Relaxed structures: BiAsSe3

Hydrostatic pressure was applied to BiAsSe3. The atoms and the lattice relaxed at each pressure.

BiAsSe3 (R3m), relaxed in HSE06+D3(BJ) (our DFT code):
{"group": "R3m", "cell": {"a": 3.895, "c": 27.712}, "sites": [["As", "3a", 0, 0, 0.2064], ["Bi", "3a", 0, 0, 0.0048], ["Se", "3a", 0, 0, 0.3982], ["Se", "3a", 0, 0, 0.5995], ["Se", "3a", 0, 0, 0.8243]]}

BiAsSe3 (R3m), relaxed in sX-LDA (VASP):
{"group": "R3m", "cell": {"a": 3.904, "c": 27.985}, "sites": [["As", "3a", 0, 0, 0.207], ["Bi", "3a", 0, 0, 0.0041], ["Se", "3a", 0, 0, 0.3966], ["Se", "3a", 0, 0, 0.5991], ["Se", "3a", 0, 0, 0.8264]]}

BiAsSe3 (R3m), relaxed in BLYP+D3(BJ) (SIESTA):
{"group": "R3m", "cell": {"a": 4.022, "c": 27.405}, "sites": [["As", "3a", 0, 0, 0.7955], ["Bi", "3a", 0, 0, 0.9937], ["Se", "3a", 0, 0, 0.1793], ["Se", "3a", 0, 0, 0.3997], ["Se", "3a", 0, 0, 0.5985]]}

BiAsSe3 (R3m), at 1 GPa, relaxed in r2SCAN+D3(BJ) (our DFT code):
{"group": "R3m", "cell": {"a": 3.933, "c": 28.173}, "sites": [["As", "3a", 0, 0, 0.2069], ["Bi", "3a", 0, 0, 0.0043], ["Se", "3a", 0, 0, 0.3968], ["Se", "3a", 0, 0, 0.5999], ["Se", "3a", 0, 0, 0.8253]]}

BiAsSe3 (R3m), at 1 GPa, relaxed in rVV10 (our DFT code):
{"group": "R3m", "cell": {"a": 4.034, "c": 27.997}, "sites": [["As", "3a", 0, 0, 0.2052], ["Bi", "3a", 0, 0, 0.0058], ["Se", "3a", 0, 0, 0.3995], ["Se", "3a", 0, 0, 0.6002], ["Se", "3a", 0, 0, 0.8224]]}

BiAsSe3 (R3m), at 1 GPa, relaxed in r2SCAN+rVV10 (VASP):
{"group": "R3m", "cell": {"a": 3.94, "c": 28.211}, "sites": [["As", "3a", 0, 0, 0.2069], ["Bi", "3a", 0, 0, 0.0043], ["Se", "3a", 0, 0, 0.3969], ["Se", "3a", 0, 0, 0.5999], ["Se", "3a", 0, 0, 0.8252]]}

BiAsSe3 (R3m), at 1 GPa, relaxed in HSE06+D3(BJ) (our DFT code):
{"group": "R3m", "cell": {"a": 3.878, "c": 27.389}, "sites": [["As", "3a", 0, 0, 0.2058], ["Bi", "3a", 0, 0, 0.0053], ["Se", "3a", 0, 0, 0.3995], ["Se", "3a", 0, 0, 0.5993], ["Se", "3a", 0, 0, 0.8232]]}

BiAsSe3 (R3m), at 1 GPa, relaxed in sX-LDA (VASP):
{"group": "R3m", "cell": {"a": 3.889, "c": 27.544}, "sites": [["As", "3a", 0, 0, 0.2062], ["Bi", "3a", 0, 0, 0.0048], ["Se", "3a", 0, 0, 0.3985], ["Se", "3a", 0, 0, 0.5989], ["Se", "3a", 0, 0, 0.8248]]}

BiAsSe3 (R3m), at 1 GPa, relaxed in BLYP+D3(BJ) (SIESTA):
{"group": "R3m", "cell": {"a": 4.001, "c": 27.203}, "sites": [["As", "3a", 0, 0, 0.2042], ["Bi", "3a", 0, 0, 0.0065], ["Se", "3a", 0, 0, 0.4023], ["Se", "3a", 0, 0, 0.6002], ["Se", "3a", 0, 0, 0.82]]}

BiAsSe3 (R3m), at 2 GPa, relaxed in r2SCAN+D3(BJ) (our DFT code):
{"group": "R3m", "cell": {"a": 3.916, "c": 27.823}, "sites": [["As", "3a", 0, 0, 0.2063], ["Bi", "3a", 0, 0, 0.0049], ["Se", "3a", 0, 0, 0.3982], ["Se", "3a", 0, 0, 0.5997], ["Se", "3a", 0, 0, 0.8241]]}

BiAsSe3 (R3m), at 2 GPa, relaxed in rVV10 (our DFT code):
{"group": "R3m", "cell": {"a": 4.014, "c": 27.729}, "sites": [["As", "3a", 0, 0, 0.7952], ["Bi", "3a", 0, 0, 0.9939], ["Se", "3a", 0, 0, 0.1784], ["Se", "3a", 0, 0, 0.3999], ["Se", "3a", 0, 0, 0.5994]]}

BiAsSe3 (R3m), at 2 GPa, relaxed in r2SCAN+rVV10 (VASP):
{"group": "R3m", "cell": {"a": 3.924, "c": 27.857}, "sites": [["As", "3a", 0, 0, 0.2063], ["Bi", "3a", 0, 0, 0.0049], ["Se", "3a", 0, 0, 0.3983], ["Se", "3a", 0, 0, 0.5998], ["Se", "3a", 0, 0, 0.824]]}

BiAsSe3 (R3m), at 2 GPa, relaxed in HSE06+D3(BJ) (our DFT code):
{"group": "R3m", "cell": {"a": 3.861, "c": 27.144}, "sites": [["As", "3a", 0, 0, 0.2054], ["Bi", "3a", 0, 0, 0.0057], ["Se", "3a", 0, 0, 0.4005], ["Se", "3a", 0, 0, 0.5992], ["Se", "3a", 0, 0, 0.8223]]}

BiAsSe3 (R3m), at 2 GPa, relaxed in sX-LDA (VASP):
{"group": "R3m", "cell": {"a": 3.874, "c": 27.233}, "sites": [["As", "3a", 0, 0, 0.7943], ["Bi", "3a", 0, 0, 0.9947], ["Se", "3a", 0, 0, 0.1764], ["Se", "3a", 0, 0, 0.4012], ["Se", "3a", 0, 0, 0.6002]]}

BiAsSe3 (R3m), at 2 GPa, relaxed in BLYP+D3(BJ) (SIESTA):
{"group": "R3m", "cell": {"a": 3.981, "c": 27.024}, "sites": [["As", "3a", 0, 0, 0.204], ["Bi", "3a", 0, 0, 0.0067], ["Se", "3a", 0, 0, 0.4029], ["Se", "3a", 0, 0, 0.6001], ["Se", "3a", 0, 0, 0.8195]]}

BiAsSe3 (R3m), at 3 GPa, relaxed in r2SCAN+D3(BJ) (our DFT code):
{"group": "R3m", "cell": {"a": 3.899, "c": 27.548}, "sites": [["As", "3a", 0, 0, 0.7942], ["Bi", "3a", 0, 0, 0.9948], ["Se", "3a", 0, 0, 0.1768], ["Se", "3a", 0, 0, 0.4004], ["Se", "3a", 0, 0, 0.6007]]}

BiAsSe3 (R3m), at 3 GPa, relaxed in rVV10 (our DFT code):
{"group": "R3m", "cell": {"a": 3.995, "c": 27.518}, "sites": [["As", "3a", 0, 0, 0.2046], ["Bi", "3a", 0, 0, 0.0064], ["Se", "3a", 0, 0, 0.4014], ["Se", "3a", 0, 0, 0.6], ["Se", "3a", 0, 0, 0.8209]]}

BiAsSe3 (R3m), at 3 GPa, relaxed in r2SCAN+rVV10 (VASP):
{"group": "R3m", "cell": {"a": 3.908, "c": 27.586}, "sites": [["As", "3a", 0, 0, 0.7941], ["Bi", "3a", 0, 0, 0.9948], ["Se", "3a", 0, 0, 0.1769], ["Se", "3a", 0, 0, 0.4004], ["Se", "3a", 0, 0, 0.6007]]}

BiAsSe3 (R3m), at 3 GPa, relaxed in HSE06+D3(BJ) (our DFT code):
{"group": "R3m", "cell": {"a": 3.846, "c": 26.942}, "sites": [["As", "3a", 0, 0, 0.7949], ["Bi", "3a", 0, 0, 0.9941], ["Se", "3a", 0, 0, 0.1784], ["Se", "3a", 0, 0, 0.4008], ["Se", "3a", 0, 0, 0.5987]]}

BiAsSe3 (R3m), at 3 GPa, relaxed in sX-LDA (VASP):
{"group": "R3m", "cell": {"a": 3.859, "c": 26.997}, "sites": [["As", "3a", 0, 0, 0.2053], ["Bi", "3a", 0, 0, 0.0056], ["Se", "3a", 0, 0, 0.4007], ["Se", "3a", 0, 0, 0.5988], ["Se", "3a", 0, 0, 0.8228]]}

BiAsSe3 (R3m), at 3 GPa, relaxed in BLYP+D3(BJ) (SIESTA):
{"group": "R3m", "cell": {"a": 3.962, "c": 26.884}, "sites": [["As", "3a", 0, 0, 0.7961], ["Bi", "3a", 0, 0, 0.9932], ["Se", "3a", 0, 0, 0.1808], ["Se", "3a", 0, 0, 0.4], ["Se", "3a", 0, 0, 0.5966]]}
